Relaxed surfaces of LiGeSbSe3 (Pmn21)

Miller indices refer to the conventional cell with roughly a = 4.0 Å, b = 5.8 Å, c = 12.2 Å. A slab's termination, or an adsorbate's site, needn't be the most stable one. Unless it was free, the lattice is the bulk crystal's, which may come from another functional.

A (010) slab (4 Ge, 4 Li, 4 Sb and 12 Se atoms), relaxed in r2SCAN+rVV10 with the first 12 atoms held:
24
Lattice="4.0033 0 0 0 12.066 0 0 0 22.9819" pbc="T T F"
Se 2.002 1.88 9.898
Li 0 0.014 10.02
Ge 0 8.05 9.961
Sb 0 4.002 10.146
Se 2.002 9.942 10.126
Se 2.002 5.951 10.164
Sb 2.002 10.035 12.836
Se 0 11.984 12.818
Se 0 3.909 12.856
Ge 2.002 2.017 13.021
Li 2.002 6.047 12.962
Se 0 7.913 13.084
Ge 2.002 2.198 7.409
Se 0 4.006 7.429
Sb 2.002 10.134 7.402
Se 0 11.975 7.359
Se 0 7.898 7.473
Li 2.002 6.155 7.604
Li 0 0.122 15.378
Se 2.002 1.865 15.509
Sb 0 4.101 15.579
Se 2.002 5.942 15.623
Ge 0 8.231 15.573
Se 2.002 10.039 15.552

A (010) slab (4 Ge, 4 Li, 4 Sb and 12 Se atoms), relaxed in r2SCAN+rVV10 with the first 12 atoms held:
24
Lattice="4.0033 0 0 0 12.066 0 0 0 23.1433" pbc="T T F"
Se 0 3.909 10.098
Sb 2.002 10.035 10.077
Se 0 11.984 10.06
Li 2.002 6.047 10.204
Ge 2.002 2.017 10.263
Se 0 7.913 10.325
Se 2.002 1.88 12.818
Li 0 0.014 12.939
Ge 0 8.05 12.88
Se 2.002 9.942 13.046
Sb 0 4.002 13.066
Se 2.002 5.951 13.084
Se 2.002 1.887 7.375
Sb 0 3.759 7.432
Se 2.002 9.928 7.475
Li 0 11.641 7.535
Se 2.002 5.979 7.556
Ge 0 7.724 7.684
Ge 2.002 1.691 15.459
Li 2.002 5.608 15.608
Se 0 12.012 15.588
Se 0 3.895 15.668
Sb 2.002 9.792 15.711
Se 0 7.92 15.768

A (102) slab (8 Ge, 8 Li, 8 Sb and 24 Se atoms), relaxed in r2SCAN+rVV10 with the first 18 atoms held:
48
Lattice="5.678 0 0 0 14.4808 0 0 0 27.137" pbc="T T F"
Se 1.246 9.594 11.112
Sb 1.494 6.719 11.607
Se 4.204 6.796 11.658
Li 4.31 3.908 12.144
Se 1.512 3.989 12.197
Ge 1.309 1.133 12.704
Se 4.432 1.247 12.78
Se 1.474 12.93 13.326
Sb 4.184 12.853 13.274
Li 1.368 10.042 13.811
Se 4.166 10.123 13.865
Ge 4.369 7.266 14.372
Se 1.246 7.381 14.448
Sb 1.494 4.506 14.942
Se 4.204 4.583 14.993
Li 4.31 1.695 15.479
Se 1.512 1.775 15.533
Ge 1.309 13.4 16.04
Se 4.461 0.118 7.229
Li 1.627 14.442 7.569
Se 1.316 11.823 7.785
Ge 4.435 12.138 7.838
Se 4.132 8.96 8.444
Sb 1.465 9.297 8.483
Se 1.412 6.166 8.947
Li 4.234 6.349 9.031
Se 4.457 3.52 9.448
Ge 1.306 3.684 9.584
Sb 4.434 0.899 9.8
Se 1.446 0.63 10.113
Se 4.216 12.286 10.418
Li 1.406 12.46 10.446
Ge 4.247 9.666 10.868
Se 4.365 13.478 16.014
Sb 4.158 10.639 16.501
Se 1.464 10.698 16.662
Li 1.334 7.741 17.2
Se 4.152 7.934 17.154
Ge 4.396 4.832 17.582
Se 1.249 5.118 17.583
Sb 1.633 2.053 18.18
Se 4.248 2.294 18.153
Li 4.314 14.092 18.599
Se 1.509 13.987 18.754
Ge 1.359 10.959 19.276
Se 4.442 11.055 19.555
Sb 4.069 8.492 19.72
Se 1.494 8.513 19.862

A (101) slab (6 Ge, 6 Li, 6 Sb and 18 Se atoms), relaxed in r2SCAN+rVV10 with the first 12 atoms held:
36
Lattice="5.678 0 0 0 12.7128 0 0 0 26.9913" pbc="T T F"
Ge 1.309 2.551 12.209
Ge 4.369 8.907 12.209
Se 4.432 2.681 12.252
Se 1.246 9.038 12.252
Sb 4.184 0.037 13.483
Se 1.474 0.125 13.513
Sb 1.494 6.393 13.483
Se 4.204 6.481 13.513
Li 4.31 3.821 14.739
Li 1.368 10.178 14.739
Se 1.512 3.913 14.77
Se 4.166 10.27 14.77
Se 4.252 0.018 7.246
Li 1.429 12.702 7.594
Ge 4.434 10.449 8.448
Se 1.273 10.298 8.529
Sb 4.11 1.231 9.602
Se 1.521 1.509 9.749
Sb 1.522 7.921 9.83
Se 4.146 7.691 9.873
Se 4.189 11.56 10.867
Li 1.384 11.719 10.892
Se 1.459 5.209 11.138
Li 4.291 5.212 11.121
Ge 4.36 7.5 15.972
Se 4.387 1.227 16.127
Se 1.213 7.745 16.214
Ge 1.407 1.33 16.265
Sb 1.577 5.21 17.093
Se 4.175 5.174 17.175
Se 1.505 11.621 17.395
Sb 4.228 11.669 17.494
Li 4.246 2.511 18.548
Se 1.416 2.57 18.59
Ge 1.276 0.27 19.603
Se 4.413 0.157 19.81

A (010) slab (6 Ge, 6 Li, 6 Sb and 18 Se atoms), relaxed in r2SCAN+rVV10 with the first 12 atoms held:
36
Lattice="4.0033 0 0 0 12.066 0 0 0 28.6599" pbc="T T F"
Sb 2.002 10.035 12.836
Se 0 11.984 12.818
Se 0 3.909 12.856
Ge 2.002 2.017 13.021
Li 2.002 6.047 12.962
Se 0 7.913 13.084
Se 2.002 1.88 15.576
Ge 0 8.05 15.639
Li 0 0.014 15.698
Sb 0 4.002 15.824
Se 2.002 5.951 15.842
Se 2.002 9.942 15.804
Se 0 12.017 7.145
Sb 2.002 10.17 7.16
Ge 2.002 2.212 7.298
Se 0 4.048 7.253
Se 0 7.899 7.283
Li 2.002 6.189 7.528
Ge 0 8.066 9.75
Se 2.002 1.931 9.784
Se 2.002 10.016 9.808
Li 0 0.041 9.908
Sb 0 4.061 9.94
Se 2.002 6.002 10.139
Se 0 12.035 18.521
Sb 2.002 10.094 18.72
Li 2.002 6.074 18.752
Ge 2.002 2.033 18.91
Se 0 3.983 18.852
Se 0 7.964 18.876
Li 0 0.156 21.132
Se 2.002 1.866 21.376
Ge 0 8.245 21.361
Se 2.002 10.081 21.407
Sb 0 4.137 21.5
Se 2.002 5.984 21.515

A (102) slab (12 Ge, 12 Li, 12 Sb and 36 Se atoms), relaxed in r2SCAN+rVV10 with the first 24 atoms held:
72
Lattice="5.678 0 0 0 14.4808 0 0 0 33.8085" pbc="T T F"
Li 1.368 10.042 13.811
Se 4.166 10.123 13.865
Ge 4.369 7.266 14.372
Se 1.246 7.381 14.448
Sb 1.494 4.506 14.942
Se 4.204 4.583 14.993
Li 4.31 1.695 15.479
Se 1.512 1.775 15.533
Ge 1.309 13.4 16.04
Se 4.432 13.515 16.116
Sb 4.184 10.639 16.61
Se 1.474 10.717 16.661
Li 1.368 7.828 17.147
Se 4.166 7.909 17.201
Ge 4.369 5.053 17.708
Se 1.246 5.167 17.784
Sb 1.494 2.292 18.278
Se 4.204 2.369 18.329
Li 4.31 13.962 18.815
Se 1.512 14.043 18.869
Ge 1.309 11.187 19.376
Se 4.432 11.301 19.451
Sb 4.184 8.426 19.946
Se 1.474 8.503 19.997
Se 4.437 0.1 7.22
Li 1.666 14.4 7.54
Se 1.304 11.815 7.674
Ge 4.429 12.091 7.84
Sb 1.499 9.277 8.339
Se 4.157 8.965 8.386
Se 1.438 6.132 8.915
Li 4.27 6.392 9.073
Se 4.468 3.504 9.335
Ge 1.293 3.665 9.497
Sb 4.43 0.877 9.749
Se 1.385 0.562 10.07
Li 1.399 12.387 10.341
Se 4.208 12.296 10.415
Ge 4.278 9.706 10.841
Se 1.272 9.628 10.921
Sb 1.536 6.664 11.566
Se 4.168 6.693 11.753
Li 4.301 3.978 11.963
Se 1.5 3.929 12.12
Ge 1.323 1.011 12.672
Se 4.427 1.202 12.858
Se 1.484 12.893 13.335
Sb 4.223 12.978 13.334
Li 1.359 5.713 20.455
Se 4.149 5.68 20.591
Ge 4.361 2.875 20.937
Se 1.232 2.975 21.112
Sb 1.42 0.187 21.788
Se 4.144 0.176 21.765
Li 4.284 11.787 22.245
Se 1.448 11.828 22.332
Se 4.395 9.059 22.863
Ge 1.347 9.004 23.003
Sb 4.201 6.283 23.257
Se 1.476 6.279 23.44
Se 4.144 3.511 23.82
Li 1.315 3.383 23.912
Ge 4.333 0.483 24.329
Se 1.216 0.763 24.398
Sb 1.602 12.162 24.946
Se 4.2 12.409 24.946
Li 4.309 9.736 25.355
Se 1.49 9.592 25.568
Ge 1.366 6.494 26.041
Se 4.439 6.569 26.265
Sb 4.072 3.992 26.378
Se 1.497 4.054 26.593
